Relaxed structures from a DFT study of SiH2 adsorbed on TiN(111), with a full layer of NH in the places of the next N

They can include metastable forms and reference structures, such as a clean host or a free molecule. Learned potentials proposed many of the starting structures, and made any amorphous part.

A slab (H14N48O12SiTi48), relaxed in rev-vdW-DF2 with the first 48 atoms held:
123
Lattice="10.362 0 0 -5.181 8.9737 0 0 0 27.0378" pbc="T T F"
O 1.727 0 5.007
O 6.908 0 5.007
O -0.863 1.496 5.007
O 4.317 1.496 5.007
O 1.727 2.991 5.007
O 6.908 2.991 5.007
O -0.863 4.487 5.007
O 4.317 4.487 5.007
O -3.454 5.982 5.007
O 1.727 5.982 5.007
O -0.863 7.479 5.007
O 4.317 7.479 5.007
Ti 3.454 0 5.958
Ti 8.635 0 5.958
Ti 0.863 1.496 5.958
Ti 6.045 1.496 5.958
Ti -1.727 2.991 5.958
Ti 3.454 2.991 5.958
Ti 0.863 4.487 5.958
Ti 6.045 4.487 5.958
Ti -1.727 5.982 5.958
Ti 3.454 5.982 5.958
Ti -4.317 7.479 5.958
Ti 0.863 7.479 5.958
N 0 0 7.18
N 5.181 0 7.18
N 2.591 1.496 7.18
N 7.772 1.496 7.18
N 0 2.991 7.18
N 5.181 2.991 7.18
N -2.591 4.487 7.18
N 2.591 4.487 7.18
N 0 5.982 7.18
N 5.181 5.982 7.18
N -2.591 7.479 7.18
N 2.591 7.479 7.18
Ti 1.727 0 8.401
Ti 6.908 0 8.401
Ti -0.863 1.496 8.401
Ti 4.317 1.496 8.401
Ti 1.727 2.991 8.401
Ti 6.908 2.991 8.401
Ti -0.863 4.487 8.401
Ti 4.317 4.487 8.401
Ti -3.454 5.982 8.401
Ti 1.727 5.982 8.401
Ti -0.863 7.479 8.401
Ti 4.317 7.479 8.401
N 3.462 0 9.631
N 8.639 0.001 9.628
N 0.86 1.502 9.631
N 6.048 1.492 9.627
N -1.731 2.998 9.626
N 3.453 2.989 9.626
N 0.858 4.489 9.627
N 6.041 4.484 9.621
N -1.728 5.986 9.628
N 3.454 5.978 9.621
N -4.316 7.482 9.629
N 0.871 7.478 9.626
Ti 5.181 2.979 10.846
Ti 2.58 4.481 10.847
Ti 0.007 0.011 10.865
Ti 2.586 1.488 10.866
Ti 7.784 1.504 10.854
Ti -0.017 3.002 10.871
Ti 7.752 4.499 10.859
Ti 0.001 5.998 10.854
Ti 5.18 5.982 10.859
Ti -2.585 7.49 10.865
Ti 2.611 7.467 10.859
Ti 0.018 8.965 10.871
N -0.859 1.49 12.087
N 4.323 1.495 12.067
N 1.724 2.996 12.067
N 6.912 2.988 12.071
N -0.873 4.496 12.073
N 4.319 4.489 12.057
N -3.454 5.982 12.067
N 1.722 5.984 12.071
N -0.871 7.48 12.087
N 4.317 7.478 12.067
N -3.456 8.971 12.09
N 1.739 8.97 12.073
Ti -1.701 5.92 13.245
Ti 6.007 7.413 13.209
Ti 3.387 8.965 13.245
Ti 3.476 0.049 13.289
Ti 0.894 1.54 13.289
Ti 6.043 1.508 13.298
Ti 3.468 3.015 13.272
Ti 8.643 2.971 13.315
Ti 0.875 4.492 13.298
Ti 6.053 4.48 13.297
Ti 3.444 5.987 13.298
Ti 0.841 7.475 13.315
N 5.178 0.01 14.395
N 2.613 1.534 14.368
N 7.797 1.474 14.407
N 0.01 2.994 14.395
N 5.187 2.994 14.387
N -2.589 4.494 14.391
N 2.59 4.493 14.387
N -0.031 5.994 14.407
N 5.173 5.969 14.364
N 2.595 7.484 14.39
N 0.166 0.005 14.656
N -2.67 7.626 14.656
H 9.678 0.237 15.197
H -2.045 7.004 15.197
H 5.162 0.018 15.419
H 7.657 1.487 15.422
H 2.682 1.658 15.381
H 0.024 2.985 15.419
H 5.16 2.999 15.411
H 7.781 4.444 15.414
H 2.608 4.474 15.411
H 0.049 5.88 15.422
H 5.159 5.94 15.387
H 2.549 7.466 15.414
Si -3.807 8.363 15.761
H 1.963 0.412 16.692
H 5.966 7.341 16.695

A slab (H14N48O12SiTi48), relaxed in vdW-DF2 with the first 48 atoms held:
123
Lattice="10.6041 0 0 -5.3021 9.1834 0 0 0 27.6696" pbc="T T F"
O 1.768 0 5.124
O 7.069 0 5.124
O -0.883 1.531 5.124
O 4.418 1.531 5.124
O 1.768 3.061 5.124
O 7.069 3.061 5.124
O -0.883 4.592 5.124
O 4.418 4.592 5.124
O -3.535 6.122 5.124
O 1.768 6.122 5.124
O -0.883 7.653 5.124
O 4.418 7.653 5.124
Ti 3.534 0 6.098
Ti 8.837 0 6.098
Ti 0.883 1.531 6.098
Ti 6.186 1.531 6.098
Ti -1.768 3.061 6.098
Ti 3.534 3.061 6.098
Ti 0.883 4.592 6.098
Ti 6.186 4.592 6.098
Ti -1.768 6.122 6.098
Ti 3.534 6.122 6.098
Ti -4.418 7.653 6.098
Ti 0.883 7.653 6.098
N 0 0 7.348
N 5.302 0 7.348
N 2.651 1.531 7.348
N 7.953 1.531 7.348
N 0 3.061 7.348
N 5.302 3.061 7.348
N -2.651 4.592 7.348
N 2.651 4.592 7.348
N 0 6.122 7.348
N 5.302 6.122 7.348
N -2.651 7.653 7.348
N 2.651 7.653 7.348
Ti 1.768 0 8.597
Ti 7.069 0 8.597
Ti -0.883 1.531 8.597
Ti 4.418 1.531 8.597
Ti 1.768 3.061 8.597
Ti 7.069 3.061 8.597
Ti -0.883 4.592 8.597
Ti 4.418 4.592 8.597
Ti -3.535 6.122 8.597
Ti 1.768 6.122 8.597
Ti -0.883 7.653 8.597
Ti 4.418 7.653 8.597
N 6.189 1.527 9.85
N -1.772 3.068 9.848
N 3.533 3.058 9.848
N 0.879 4.593 9.849
N 6.18 4.588 9.844
N 3.534 6.116 9.844
N 0.892 7.652 9.848
N 3.543 0 9.856
N 8.841 0.001 9.851
N 0.879 1.538 9.856
N -1.768 6.127 9.851
N -4.416 7.657 9.853
Ti 0.009 0.013 11.116
Ti 2.644 1.519 11.12
Ti 7.968 1.545 11.1
Ti 5.3 3.045 11.097
Ti -0.023 3.075 11.129
Ti 2.638 4.582 11.097
Ti 7.925 4.605 11.109
Ti 0.005 6.143 11.1
Ti 5.3 6.119 11.111
Ti 2.677 7.635 11.109
Ti -2.644 7.667 11.116
Ti 0.023 9.171 11.129
N 4.422 1.526 12.347
N 1.762 3.062 12.347
N -0.894 4.599 12.349
N 4.419 4.594 12.334
N -3.536 6.125 12.35
N 4.421 7.654 12.35
N 1.779 9.178 12.349
N -0.879 1.521 12.372
N 7.072 3.056 12.35
N 1.761 6.122 12.35
N -0.895 7.653 12.372
N -3.537 9.179 12.375
Ti -1.727 6.035 13.535
Ti 6.145 7.582 13.509
Ti 3.439 9.175 13.535
Ti 3.558 0.053 13.609
Ti 6.178 1.547 13.615
Ti 0.918 1.577 13.608
Ti 8.842 3.029 13.638
Ti 3.55 3.087 13.584
Ti 0.901 4.594 13.615
Ti 6.196 4.584 13.616
Ti 3.523 6.128 13.617
Ti 0.853 7.642 13.638
N 5.301 0.006 14.709
N 7.975 1.507 14.718
N 2.683 1.586 14.677
N 0.006 3.064 14.709
N 5.308 3.065 14.7
N -2.65 4.597 14.701
N 2.651 4.599 14.7
N -0.032 6.129 14.718
N 5.289 6.101 14.675
N 2.655 7.656 14.701
N 0.208 0.004 15.016
N -2.752 7.836 15.016
H 9.96 0.229 15.539
H -2.132 7.21 15.539
H 5.291 0.017 15.729
H 7.868 1.5 15.733
H 2.738 1.685 15.688
H 0.02 3.061 15.729
H 5.28 3.068 15.719
H -2.638 4.57 15.72
H 2.668 4.578 15.719
H 0.016 6.035 15.733
H 5.278 6.077 15.693
H 2.626 7.654 15.72
Si -3.899 8.554 16.14
H 1.989 0.387 17.061
H 6.117 7.533 17.054

A slab (H14N48O12SiTi48), relaxed in RPBE with the first 48 atoms held:
123
Lattice="10.4686 0 0 -5.2343 9.066 0 0 0 27.3159" pbc="T T F"
O 1.745 0 5.059
O 6.979 0 5.059
O -0.872 1.512 5.059
O 4.361 1.512 5.059
O 1.745 3.022 5.059
O 6.979 3.022 5.059
O -0.872 4.533 5.059
O 4.361 4.533 5.059
O -3.489 6.044 5.059
O 1.745 6.044 5.059
O -0.872 7.555 5.059
O 4.361 7.555 5.059
Ti 3.489 0 6.02
Ti 8.724 0 6.02
Ti 0.872 1.512 6.02
Ti 6.107 1.512 6.02
Ti -1.745 3.022 6.02
Ti 3.489 3.022 6.02
Ti 0.872 4.533 6.02
Ti 6.107 4.533 6.02
Ti -1.745 6.044 6.02
Ti 3.489 6.044 6.02
Ti -4.361 7.555 6.02
Ti 0.872 7.555 6.02
N 0 0 7.254
N 5.234 0 7.254
N 2.617 1.512 7.254
N 7.852 1.512 7.254
N 0 3.022 7.254
N 5.234 3.022 7.254
N -2.617 4.533 7.254
N 2.617 4.533 7.254
N 0 6.044 7.254
N 5.234 6.044 7.254
N -2.617 7.555 7.254
N 2.617 7.555 7.254
Ti 1.745 0 8.487
Ti 6.979 0 8.487
Ti -0.872 1.512 8.487
Ti 4.361 1.512 8.487
Ti 1.745 3.022 8.487
Ti 6.979 3.022 8.487
Ti -0.872 4.533 8.487
Ti 4.361 4.533 8.487
Ti -3.489 6.044 8.487
Ti 1.745 6.044 8.487
Ti -0.872 7.555 8.487
Ti 4.361 7.555 8.487
N 3.497 0.001 9.731
N 8.729 0.001 9.727
N 0.869 1.518 9.731
N 6.11 1.508 9.726
N -1.749 3.03 9.724
N 3.488 3.02 9.725
N 0.868 4.535 9.725
N 6.102 4.531 9.72
N -1.746 6.049 9.727
N 3.49 6.039 9.72
N -4.359 7.559 9.729
N 0.881 7.555 9.724
Ti 0.008 0.013 10.98
Ti 2.612 1.502 10.981
Ti 7.865 1.524 10.963
Ti -0.019 3.034 10.986
Ti 5.234 3.009 10.959
Ti 2.606 4.526 10.959
Ti 7.827 4.547 10.97
Ti 5.234 6.045 10.975
Ti 0.004 6.062 10.963
Ti 2.641 7.541 10.97
Ti -2.61 7.568 10.98
Ti 0.02 9.056 10.986
N -0.867 1.505 12.213
N 4.366 1.51 12.192
N 1.742 3.026 12.192
N 6.982 3.02 12.193
N -0.881 4.542 12.194
N 4.364 4.537 12.181
N -3.489 6.049 12.196
N 1.741 6.046 12.194
N -0.881 7.556 12.213
N 4.365 7.558 12.196
N -3.491 9.064 12.219
N 1.757 9.063 12.194
Ti 3.514 0.056 13.432
Ti 6.102 1.528 13.435
Ti 0.908 1.561 13.431
Ti 3.505 3.05 13.411
Ti 0.889 4.538 13.435
Ti 6.118 4.529 13.436
Ti -1.707 5.967 13.37
Ti 3.48 6.052 13.437
Ti 6.069 7.49 13.351
Ti 3.404 9.06 13.37
Ti 8.731 2.997 13.452
Ti 0.847 7.549 13.453
N 5.236 0.011 14.533
N 7.875 1.49 14.545
N 2.645 1.56 14.51
N 0.009 3.029 14.533
N 5.243 3.028 14.527
N -2.612 4.54 14.528
N 2.618 4.543 14.527
N 5.226 6.03 14.507
N -0.03 6.054 14.545
N 2.621 7.563 14.528
N 0.189 0.016 14.835
N -2.699 7.727 14.835
H 9.803 0.238 15.363
H -2.08 7.097 15.363
H 2.699 1.657 15.523
H 5.217 3.032 15.548
H 2.635 4.525 15.548
H 7.869 4.499 15.548
H 5.217 6.01 15.526
H 2.58 7.554 15.548
H 5.223 0.015 15.554
H 7.747 1.495 15.559
H 0.018 3.02 15.554
H 0.038 5.946 15.559
Si -3.84 8.459 15.948
H 1.983 0.415 16.89
H 6.041 7.44 16.892
